BaPd8P2 (C2/m)

The starting structure is a guess, made by putting other elements into another crystal's structure, and relaxing or resizing it with learned potentials.

The geometry is from r2SCAN (our DFT code, 500 eV cutoff) under symmetry constraints. Single-point runs followed with the hybrid HSE06 (our DFT code). Values from PBEsol (our DFT code) and the machine-learned potential MACE-MPA-0 follow a separate relaxation.

Computing times, on virtual CPUs of a shared AMD EPYC server
Method | k-points | One run
r2SCAN (our DFT code) | 8×8×8 | 2.4 min on 2 CPUs
r2SCAN (VASP) | 8×8×8 | not given
PBEsol (our DFT code) | 8×8×8 | 2.7 min on 1 CPU
HSE06 (our DFT code) | 8×8×8 | 84 s on 16 CPUs
HISS (our DFT code) | 8×8×8 | 1.8 min on 16 CPUs
MACE-MPA-0 | n/a | under 1 s on 1 CPU
One run is the wall time to compute the 11-atom cell from scratch, at fixed geometry with those k-points, plus any analysis of its bands, orbitals and charges, which differs between methods.

The formation energy's elemental references include orthorhombic P. HSE06 tends to make a metal's bands too wide and its moments too large, so a GGA is often nearer to measurement. The density of states is a broadened average over interpolated bands, and can be 20% or more from the value at the Fermi level itself.

Property | r2SCAN | HSE06 | PBEsol | MACE-MPA-0
Formation energy (eV/atom) | −0.592 | n/a | −0.587 | −0.525
Volume per atom (Å³) | 16.72 | n/a | 16.21 | 17.20
Bulk modulus (GPa) | n/a | n/a | 145 | 111
Density of states within 0.4 eV of E_F (states/eV per atom) | 0.41 | 0.31 | 0.44 | n/a
Shear modulus (GPa) | n/a | n/a | 49 | 33
Debye temperature from elasticity (K) | n/a | n/a | 297 | 247
Highest phonon at Γ (cm⁻¹) | n/a | n/a | 370 | 323

It has no band gap in r2SCAN. It has none in HSE06 or HISS either.

At 0 K, PBEsol finds no imaginary vibration at the zone centre.

{"space_group": "C2/m (No. 12)", "abc_angstrom": [11.944, 4.072, 9.63], "angles": [90, 128.24, 90], "sites": [["P", "4i", 0.4285, 0, 0.2138], ["Pd", "4i", 0.0319, 0, 0.3818], ["Pd", "4i", 0.7523, 0, 0.0978], ["Pd", "4i", 0.3244, 0, 0.6469], ["Pd", "4i", 0.3381, 0, 0.3615], ["Ba", "2a", 0, 0, 0]]}